Relaxed crystal structures

Ti3Co2Ga3 (P-4m2), relaxed in r2SCAN:
{"group": "P-4m2", "cell": {"a": 3.848, "c": 7.605}, "sites": [["Co", "1a", 0, 0, 0], ["Co", "1b", 0.5, 0.5, 0], ["Ti", "2g", 0, 0.5, 0.2115], ["Ga", "2g", 0, 0.5, 0.7861], ["Ti", "1d", 0, 0, 0.5], ["Ga", "1c", 0.5, 0.5, 0.5]]}

YTi4Co5 (P4/mmm), relaxed in r2SCAN:
{"group": "P4/mmm", "cell": {"a": 3.045, "c": 15.517}, "sites": [["Y", "1a", 0, 0, 0], ["Ti", "2g", 0, 0, 0.2125], ["Ti", "2g", 0, 0, 0.4046], ["Co", "1d", 0.5, 0.5, 0.5], ["Co", "2h", 0.5, 0.5, 0.1283], ["Co", "2h", 0.5, 0.5, 0.3112]]}
